Relaxed structures: C2/c Y2MoO6(100) on R-3c LaAlO3(01-12)

1 cell of Y2MoO6(100) on 2 of LaAlO3(01-12), with [001] along [01-1-1]; the film is strained by +0.1% and −2.6% in the plane and +1.0% along its normal. The learned potential PET-MAD placed the film on the substrate, for up to three pairs of terminations. DFT then relaxed up to 6 Å on each side of the interface, with the rest of the substrate held and the rest of the film rigid, and the same atoms of each slab alone.

The strained slab of C2/c Y2MoO6(100) alone (12 Mo, 72 O and 24 Y atoms), relaxed in r2SCAN+rVV10:
108
Lattice="5.3394 0 0 0 10.6992 0 0 0 36" pbc="T T F"
O 3.547 3.806 6.523
O 0.878 4.602 6.523
O 1.824 1.66 6.591
O 4.494 6.748 6.59
Mo 2.754 2.789 7.623
Mo 0.084 5.618 7.623
Y 0.405 0.315 7.766
Y 3.075 8.091 7.766
O 4.112 1.827 8.417
O 1.443 6.579 8.417
O 1.566 9.393 8.618
O 4.235 9.712 8.617
O 1.973 3.848 8.9
O 4.643 4.558 8.899
O 1.407 1.345 9.229
O 4.077 7.061 9.228
Y 2.909 0.028 10.19
Y 0.183 2.845 10.167
Y 2.852 5.562 10.168
Y 0.24 8.376 10.191
O 4.285 1.395 11.319
O 1.617 7.011 11.319
O 3.763 3.914 11.452
O 1.093 4.491 11.455
O 4.187 9.361 11.58
O 1.517 9.744 11.581
O 1.722 1.825 11.882
O 4.393 6.58 11.882
Mo 3.113 2.7 12.594
Mo 0.442 5.703 12.599
Y 0.062 0.096 12.823
Y 2.734 8.309 12.823
O 4.343 2.024 13.764
O 1.672 6.381 13.763
O 2.288 3.665 13.868
O 4.956 4.737 13.869
O 0.946 9.009 14.317
O 3.617 10.094 14.315
O 1.56 1.034 14.426
O 4.228 7.372 14.422
Y 0.501 2.959 15.364
Y 3.17 5.445 15.363
Mo 2.793 0.357 15.588
Mo 0.119 8.047 15.592
O 4.192 1.207 16.355
O 1.522 7.199 16.354
O 4.391 3.996 16.576
O 1.722 4.41 16.574
O 4.282 6.729 16.85
O 4.811 9.235 16.756
O 2.143 9.872 16.755
O 1.61 1.679 16.853
Y 0.34 0.301 18.003
Y 3.01 3.048 18.005
Y 0.339 5.356 18.002
Y 3.008 8.107 18.004
O 4.41 1.68 19.155
O 1.735 6.727 19.157
O 1.207 9.234 19.25
O 3.876 9.873 19.249
O 1.627 3.996 19.433
O 4.297 4.411 19.432
O 1.829 1.205 19.654
O 4.494 7.202 19.652
Mo 3.227 0.354 20.42
Mo 0.558 8.049 20.415
Y 0.179 2.959 20.644
Y 2.847 5.446 20.644
O 4.457 1.031 21.583
O 1.788 7.374 21.584
O 5.073 9.014 21.689
O 2.401 10.087 21.69
O 3.731 3.659 22.138
O 1.063 4.744 22.135
O 1.673 2.023 22.243
O 4.345 6.383 22.247
Y 0.616 0.095 23.183
Y 3.286 8.309 23.184
Mo 2.904 2.698 23.413
Mo 0.238 5.707 23.409
O 4.307 1.85 24.175
O 1.637 6.556 24.176
O 1.834 9.36 24.43
O 4.504 9.746 24.429
O 4.924 4.499 24.549
O 2.254 3.909 24.551
O 1.738 1.387 24.688
O 4.407 7.021 24.69
Y 3.124 0.035 25.823
Y 0.492 2.844 25.837
Y 3.163 5.566 25.839
Y 0.454 8.372 25.825
O 4.636 1.335 26.789
O 1.963 7.072 26.791
O 4.042 3.842 27.107
O 1.372 4.566 27.107
O 4.483 9.384 27.411
O 1.814 9.723 27.406
O 1.928 1.835 27.605
O 4.597 6.574 27.606
Y 0.299 0.324 28.254
Y 2.969 8.083 28.255
Mo 3.27 2.806 28.407
Mo 0.604 5.604 28.408
O 4.202 1.674 29.438
O 1.532 6.737 29.44
O 2.445 3.824 29.486
O 5.114 4.584 29.482
